Relaxed structures: GaTe

The amount of B in GaTe was varied, by putting it in place of one Te atom in cells of 54, 32 and 16 atoms. In each cell the atoms and the lattice relaxed.

B substituting for Te in GaTe (Fm-3m), 3.7% B, relaxed in PBEsol:
{"group": "Fm-3m", "cell": {"a": 17.287}, "sites": [["B", "4b", 0, 0, 0.5], ["Ga", "4a", 0, 0, 0], ["Ga", "24e", 0, 0, 0.3693], ["Ga", "32f", 0.1668, 0.1668, 0.3332], ["Ga", "48h", 0, 0.166, 0.166], ["Te", "24e", 0, 0, 0.165], ["Te", "32f", 0.1666, 0.1666, 0.1666], ["Te", "48i", 0, 0.1653, 0.3347]]}

B substituting for Te in GaTe (Fm-3m), 3.7% B, relaxed in r2SCAN:
{"group": "Fm-3m", "cell": {"a": 17.48}, "sites": [["B", "4b", 0, 0, 0.5], ["Ga", "4a", 0, 0, 0], ["Ga", "24e", 0, 0, 0.3704], ["Ga", "32f", 0.1667, 0.1667, 0.3333], ["Ga", "48h", 0, 0.1658, 0.1658], ["Te", "24e", 0, 0, 0.163], ["Te", "32f", 0.1667, 0.1667, 0.1667], ["Te", "48i", 0, 0.165, 0.335]]}

B substituting for Te in GaTe (Fm-3m), 3.7% B, relaxed in HSE06:
{"group": "Fm-3m", "cell": {"a": 17.445}, "sites": [["B", "4b", 0, 0, 0.5], ["Ga", "4a", 0, 0, 0], ["Ga", "24e", 0, 0, 0.37], ["Ga", "32f", 0.1667, 0.1667, 0.3333], ["Ga", "48h", 0, 0.1659, 0.1659], ["Te", "24e", 0, 0, 0.1631], ["Te", "32f", 0.1667, 0.1667, 0.1667], ["Te", "48i", 0, 0.1651, 0.3349]]}

B substituting for Te in GaTe (Fm-3m), 6.25% B, relaxed in PBEsol:
{"group": "R3m", "cell": {"a": 16.204, "c": 9.923}, "sites": [["B", "3a", 0, 0, 0.9995], ["Ga", "3a", 0, 0, 0.4995], ["Ga", "9b", 0.0666, 0.1333, 0.1328], ["Ga", "9b", 0.1332, 0.0666, 0.8662], ["Ga", "9b", 0.1667, 0.3333, 0.8328], ["Ga", "18c", 0.0833, 0.4167, 0.1662], ["Te", "9b", 0, 0.5, 0.9995], ["Te", "9b", 0.0828, 0.1656, 0.6683], ["Te", "9b", 0.1656, 0.0828, 0.3307], ["Te", "18c", 0.0849, 0.4182, 0.6661]]}

B substituting for Te in GaTe (Fm-3m), 12.5% B, relaxed in PBEsol:
16
Lattice="-0.0269 5.6974 5.6978 5.6714 -0.0008 5.6717 5.6706 5.6706 0" pbc="T T T"
Ga 2.838 2.827 0.278
B 2.934 2.731 2.742
Ga 2.84 0.273 2.835
Ga 0.671 2.815 2.824
Ga 5.392 2.825 2.835
Ga 2.85 4.994 2.824
Te 5.54 5.796 2.883
Ga 2.849 2.816 5.005
Te 2.784 5.675 5.683
Ga 5.635 5.7 5.71
Ga 11.316 5.69 5.7
Te 5.661 8.551 5.683
Te 5.539 2.873 5.807
Te 8.462 5.797 5.807
Te 5.662 5.673 8.561
Te 8.214 8.793 8.799
